Relaxed surfaces of FeMg2Ti3N6 (C2/m)

Miller indices refer to the conventional cell with roughly a = 5.2 Å, b = 8.9 Å, c = 5.2 Å, beta = 109.2°. A slab's termination, or an adsorbate's site, needn't be the most stable one. Unless it was free, the lattice is the bulk crystal's, which may come from another functional.

A (131) slab with H added as an adsorbate (12 Fe, 1 H, 24 Mg, 72 N and 36 Ti atoms, net moment 0.4 μB), relaxed in r2SCAN with the first 72 atoms held:
145
Lattice="6.7369 0 0 1.288 16.1525 0 0 0 25.4447" pbc="T T F"
N 0.947 0.35 6.13
Mg 3.028 0.995 6.081
N 2.298 3.06 6.088
N 3.613 5.73 6.103
Mg 5.69 6.34 6.093
N 4.96 8.427 6.13
Mg 7.041 9.071 6.081
N 6.31 11.136 6.088
N 7.626 13.806 6.103
Mg 2.966 14.416 6.093
N 5.141 1.608 6.189
N 6.403 4.271 6.21
N 1.069 6.987 6.194
N 2.416 9.684 6.189
N 3.679 12.347 6.21
N 5.081 15.063 6.194
Ti 0.404 2.373 6.285
Fe 4.394 3.618 6.293
Ti 1.809 5.06 6.263
Ti 3.093 7.759 6.293
Ti 4.416 10.449 6.285
Fe 1.669 11.695 6.293
Ti 5.821 13.136 6.263
Ti 7.106 15.836 6.293
N 0.312 2.386 8.205
N 1.65 5.066 8.203
Ti 0.933 7.086 8.22
N 2.987 7.757 8.216
N 4.325 10.462 8.205
N 5.662 13.142 8.203
Ti 4.946 15.162 8.22
N 7 15.834 8.216
Fe 1.128 0.294 8.274
N 3.118 0.969 8.31
Ti 5.014 1.668 8.26
Mg 2.377 3.004 8.3
N 4.443 3.661 8.344
Ti 6.416 4.395 8.272
Mg 3.72 5.714 8.305
N 5.796 6.33 8.334
Fe 5.14 8.37 8.274
N 7.13 9.045 8.31
Ti 2.289 9.744 8.26
Mg 6.39 11.081 8.3
N 1.718 11.738 8.344
Ti 3.691 12.472 8.272
Mg 7.732 13.79 8.305
N 3.072 14.406 8.334
N 1.112 0.267 10.438
N 5.044 1.674 10.357
Mg 0.372 2.325 10.394
Ti 4.422 3.663 10.392
N 6.372 4.372 10.357
Ti 5.774 6.353 10.444
N 0.968 7.057 10.351
Mg 3.041 7.711 10.382
N 5.124 8.344 10.438
N 2.32 9.75 10.357
Mg 4.384 10.401 10.394
Ti 1.698 11.739 10.392
N 3.648 12.448 10.357
Ti 3.05 14.43 10.444
N 4.981 15.133 10.351
Mg 7.054 15.787 10.382
Ti 3.098 0.983 10.465
N 2.455 2.969 10.457
Fe 1.733 5.008 10.461
N 3.789 5.668 10.46
Ti 7.111 9.059 10.465
N 6.467 11.045 10.457
Fe 5.746 13.085 10.461
N 7.802 13.745 10.46
Ti 1.024 0.331 12.491
N 3.028 0.996 12.49
Fe 5.1 1.678 12.492
Ti 2.387 2.976 12.549
N 4.36 3.708 12.495
Ti 3.727 5.651 12.474
N 5.7 6.393 12.511
Ti 5.053 8.377 12.491
N 7.031 9.067 12.484
Fe 2.351 9.736 12.483
Ti 6.396 11.072 12.546
N 1.632 11.77 12.488
Mg 3.715 12.412 12.543
Ti 7.737 13.737 12.47
N 2.976 14.461 12.503
N 0.425 2.289 12.584
Mg 6.438 4.331 12.558
N 1.758 4.991 12.607
Mg 1.045 7.033 12.553
N 3.118 7.682 12.601
N 4.449 10.366 12.585
N 5.776 13.059 12.583
Mg 5.049 15.102 12.552
N 7.125 15.75 12.604
N 1.016 0.325 14.613
Mg 3.098 0.935 14.637
N 2.376 3.003 14.604
Ti 1.795 5.017 14.636
N 5.027 8.413 14.615
Mg 7.101 9.034 14.629
N 6.377 11.074 14.596
Mg 1.705 11.739 14.64
N 7.699 13.766 14.639
Fe 2.95 14.445 14.639
Ti 0.452 2.265 14.731
Mg 4.423 3.653 14.68
N 3.689 5.675 14.657
Fe 5.665 6.383 14.661
N 1.111 7.001 14.727
Ti 3.157 7.652 14.687
N 2.438 9.685 14.737
Ti 4.407 10.334 14.65
N 3.774 12.356 14.735
Ti 5.8 13.058 14.67
N 5.11 15.053 14.72
Ti 7.164 15.704 14.652
N 5.154 1.607 14.754
N 6.497 4.291 14.769
Ti 1.021 7.08 16.644
Fe 6.418 11.107 16.648
Ti 3.691 12.38 16.649
Ti 4.999 15.043 16.639
Ti 5.095 1.509 16.659
Fe 2.334 2.876 16.652
Ti 6.542 4.409 16.663
Ti 2.316 9.723 16.664
N 4.387 10.449 16.743
N 3.185 0.94 16.846
N 0.325 2.339 16.773
N 1.655 5.017 16.762
Mg 3.751 5.685 16.844
N 5.87 6.306 16.83
N 2.999 7.739 16.759
Mg 5.117 8.387 16.849
N 7.206 8.996 16.834
N 1.776 11.67 16.849
N 5.664 13.121 16.756
N 3.13 14.376 16.821
N 7.016 15.805 16.764
Mg 1.115 0.267 16.855
Mg 7.782 13.728 16.854
N 4.465 3.634 17.021
H 4.387 3.559 18.041

A (131) slab with OH added as an adsorbate (12 Fe, 1 H, 24 Mg, 72 N, 1 O and 36 Ti atoms, net moment 0.1 μB), relaxed in r2SCAN with the first 72 atoms held:
146
Lattice="6.7369 0 0 1.288 16.1525 0 0 0 25.4447" pbc="T T F"
N 0.947 0.35 6.13
Mg 3.028 0.995 6.081
N 2.298 3.06 6.088
N 3.613 5.73 6.103
Mg 5.69 6.34 6.093
N 4.96 8.427 6.13
Mg 7.041 9.071 6.081
N 6.31 11.136 6.088
N 7.626 13.806 6.103
Mg 2.966 14.416 6.093
N 5.141 1.608 6.189
N 6.403 4.271 6.21
N 1.069 6.987 6.194
N 2.416 9.684 6.189
N 3.679 12.347 6.21
N 5.081 15.063 6.194
Ti 0.404 2.373 6.285
Fe 4.394 3.618 6.293
Ti 1.809 5.06 6.263
Ti 3.093 7.759 6.293
Ti 4.416 10.449 6.285
Fe 1.669 11.695 6.293
Ti 5.821 13.136 6.263
Ti 7.106 15.836 6.293
N 0.312 2.386 8.205
N 1.65 5.066 8.203
Ti 0.933 7.086 8.22
N 2.987 7.757 8.216
N 4.325 10.462 8.205
N 5.662 13.142 8.203
Ti 4.946 15.162 8.22
N 7 15.834 8.216
Fe 1.128 0.294 8.274
N 3.118 0.969 8.31
Ti 5.014 1.668 8.26
Mg 2.377 3.004 8.3
N 4.443 3.661 8.344
Ti 6.416 4.395 8.272
Mg 3.72 5.714 8.305
N 5.796 6.33 8.334
Fe 5.14 8.37 8.274
N 7.13 9.045 8.31
Ti 2.289 9.744 8.26
Mg 6.39 11.081 8.3
N 1.718 11.738 8.344
Ti 3.691 12.472 8.272
Mg 7.732 13.79 8.305
N 3.072 14.406 8.334
N 1.112 0.267 10.438
N 5.044 1.674 10.357
Mg 0.372 2.325 10.394
Ti 4.422 3.663 10.392
N 6.372 4.372 10.357
Ti 5.774 6.353 10.444
N 0.968 7.057 10.351
Mg 3.041 7.711 10.382
N 5.124 8.344 10.438
N 2.32 9.75 10.357
Mg 4.384 10.401 10.394
Ti 1.698 11.739 10.392
N 3.648 12.448 10.357
Ti 3.05 14.43 10.444
N 4.981 15.133 10.351
Mg 7.054 15.787 10.382
Ti 3.098 0.983 10.465
N 2.455 2.969 10.457
Fe 1.733 5.008 10.461
N 3.789 5.668 10.46
Ti 7.111 9.059 10.465
N 6.467 11.045 10.457
Fe 5.746 13.085 10.461
N 7.802 13.745 10.46
Ti 1.019 0.322 12.512
N 3.031 0.996 12.486
Fe 5.105 1.645 12.5
N 4.36 3.702 12.48
Ti 3.719 5.653 12.488
N 5.701 6.392 12.504
Ti 5.043 8.382 12.503
N 7.034 9.069 12.481
Fe 2.351 9.723 12.483
Ti 6.413 11.086 12.541
N 1.632 11.747 12.48
Mg 3.709 12.408 12.548
Ti 7.728 13.805 12.507
N 2.974 14.465 12.508
N 0.446 2.284 12.578
Ti 2.39 2.977 12.574
Mg 6.445 4.326 12.552
N 1.769 4.986 12.588
Mg 1.047 7.023 12.559
N 3.118 7.688 12.592
N 4.451 10.36 12.586
N 5.779 13.063 12.582
Mg 5.053 15.11 12.565
N 7.138 15.74 12.564
N 1.008 0.322 14.625
N 2.385 3.004 14.601
N 3.7 5.697 14.626
N 5.025 8.403 14.604
Mg 7.1 9.023 14.634
N 6.377 11.078 14.602
Mg 1.707 11.73 14.637
N 7.708 13.769 14.62
Mg 3.113 0.969 14.686
N 5.201 1.578 14.666
Ti 0.341 2.245 14.727
Mg 4.447 3.616 14.664
N 6.5 4.279 14.737
Ti 1.799 4.982 14.676
Fe 5.696 6.354 14.664
N 1.098 6.981 14.723
Ti 3.146 7.651 14.715
N 2.436 9.671 14.734
Ti 4.407 10.345 14.665
N 3.767 12.357 14.73
Ti 5.823 13.073 14.672
Fe 2.966 14.436 14.669
N 5.097 15.058 14.734
Ti 7.113 15.811 14.785
Ti 0.998 6.976 16.646
Fe 6.433 11.106 16.649
N 0.45 2.42 16.727
Fe 2.421 3.073 16.652
Ti 6.4 4.291 16.656
N 1.677 5.065 16.749
N 3.015 7.751 16.742
Ti 2.278 9.68 16.675
N 4.415 10.461 16.723
Ti 3.682 12.364 16.655
N 5.678 13.111 16.747
Ti 5.005 15.04 16.662
N 7.013 15.777 16.728
N 4.506 3.607 16.84
N 5.864 6.312 16.807
Mg 5.131 8.396 16.843
N 7.205 9.014 16.834
N 3.134 14.373 16.811
Mg 1.111 0.318 16.887
N 3.19 0.909 16.875
Mg 3.784 5.67 16.856
N 1.785 11.671 16.85
Mg 7.789 13.734 16.855
Ti 4.956 1.596 17.098
O 5.261 1.54 18.928
H 5.888 2.136 19.343

A (131) slab (12 Fe, 24 Mg, 72 N and 36 Ti atoms), relaxed in r2SCAN with the first 72 atoms held:
144
Lattice="6.7369 0 0 1.288 16.1525 0 0 0 25.4447" pbc="T T F"
N 0.947 0.35 6.13
Mg 3.028 0.995 6.081
N 2.298 3.06 6.088
N 3.613 5.73 6.103
Mg 5.69 6.34 6.093
N 4.96 8.427 6.13
Mg 7.041 9.071 6.081
N 6.31 11.136 6.088
N 7.626 13.806 6.103
Mg 2.966 14.416 6.093
N 5.141 1.608 6.189
N 6.403 4.271 6.21
N 1.069 6.987 6.194
N 2.416 9.684 6.189
N 3.679 12.347 6.21
N 5.081 15.063 6.194
Ti 0.404 2.373 6.285
Fe 4.394 3.618 6.293
Ti 1.809 5.06 6.263
Ti 3.093 7.759 6.293
Ti 4.416 10.449 6.285
Fe 1.669 11.695 6.293
Ti 5.821 13.136 6.263
Ti 7.106 15.836 6.293
N 0.312 2.386 8.205
N 1.65 5.066 8.203
Ti 0.933 7.086 8.22
N 2.987 7.757 8.216
N 4.325 10.462 8.205
N 5.662 13.142 8.203
Ti 4.946 15.162 8.22
N 7 15.834 8.216
Fe 1.128 0.294 8.274
N 3.118 0.969 8.31
Ti 5.014 1.668 8.26
Mg 2.377 3.004 8.3
N 4.443 3.661 8.344
Ti 6.416 4.395 8.272
Mg 3.72 5.714 8.305
N 5.796 6.33 8.334
Fe 5.14 8.37 8.274
N 7.13 9.045 8.31
Ti 2.289 9.744 8.26
Mg 6.39 11.081 8.3
N 1.718 11.738 8.344
Ti 3.691 12.472 8.272
Mg 7.732 13.79 8.305
N 3.072 14.406 8.334
N 1.112 0.267 10.438
N 5.044 1.674 10.357
Mg 0.372 2.325 10.394
Ti 4.422 3.663 10.392
N 6.372 4.372 10.357
Ti 5.774 6.353 10.444
N 0.968 7.057 10.351
Mg 3.041 7.711 10.382
N 5.124 8.344 10.438
N 2.32 9.75 10.357
Mg 4.384 10.401 10.394
Ti 1.698 11.739 10.392
N 3.648 12.448 10.357
Ti 3.05 14.43 10.444
N 4.981 15.133 10.351
Mg 7.054 15.787 10.382
Ti 3.098 0.983 10.465
N 2.455 2.969 10.457
Fe 1.733 5.008 10.461
N 3.789 5.668 10.46
Ti 7.111 9.059 10.465
N 6.467 11.045 10.457
Fe 5.746 13.085 10.461
N 7.802 13.745 10.46
Ti 1.034 0.306 12.5
N 3.019 0.99 12.485
Fe 5.073 1.649 12.483
N 4.354 3.689 12.487
Ti 3.71 5.676 12.481
N 5.697 6.39 12.507
Ti 5.046 8.383 12.501
N 7.032 9.066 12.485
Fe 2.349 9.726 12.483
N 1.629 11.765 12.488
Ti 7.722 13.752 12.481
N 2.972 14.467 12.507
N 0.436 2.285 12.588
Ti 2.387 2.997 12.553
Mg 6.437 4.333 12.55
N 1.765 4.984 12.587
Mg 1.043 7.024 12.562
N 3.115 7.677 12.594
N 4.448 10.362 12.589
Ti 6.4 11.073 12.553
Mg 3.712 12.409 12.55
N 5.777 13.061 12.587
Mg 5.055 15.1 12.562
N 7.128 15.754 12.594
N 1.012 0.327 14.611
Mg 3.088 0.944 14.64
N 2.365 2.996 14.601
Mg 4.431 3.653 14.645
N 3.692 5.689 14.635
N 5.024 8.403 14.61
Mg 7.1 9.02 14.641
N 6.378 11.072 14.6
Mg 1.707 11.729 14.646
N 7.704 13.765 14.636
N 5.159 1.592 14.742
Ti 0.392 2.261 14.671
N 6.496 4.272 14.739
Ti 1.795 4.988 14.686
Fe 5.683 6.362 14.668
N 1.096 6.977 14.729
Ti 3.148 7.648 14.723
N 2.434 9.668 14.742
Ti 4.405 10.338 14.672
N 3.771 12.349 14.74
Ti 5.807 13.065 14.686
Fe 2.958 14.438 14.668
N 5.109 15.053 14.729
Ti 7.161 15.724 14.724
Ti 5.001 1.599 16.682
N 0.404 2.385 16.734
Fe 2.413 3.036 16.653
Ti 6.404 4.286 16.66
Ti 0.991 6.975 16.652
Ti 2.276 9.674 16.683
N 4.415 10.462 16.735
Fe 6.426 11.114 16.652
Ti 3.68 12.361 16.661
Ti 5.003 15.051 16.652
N 7.027 15.823 16.75
N 3.195 0.928 16.843
N 1.668 5.049 16.756
N 5.862 6.307 16.814
N 3.015 7.747 16.751
N 7.207 9.004 16.842
N 5.68 13.125 16.756
N 3.137 14.383 16.815
Mg 1.117 0.317 16.85
N 4.511 3.598 16.857
Mg 3.78 5.663 16.863
Mg 5.13 8.394 16.851
N 1.787 11.674 16.858
Mg 7.793 13.739 16.863
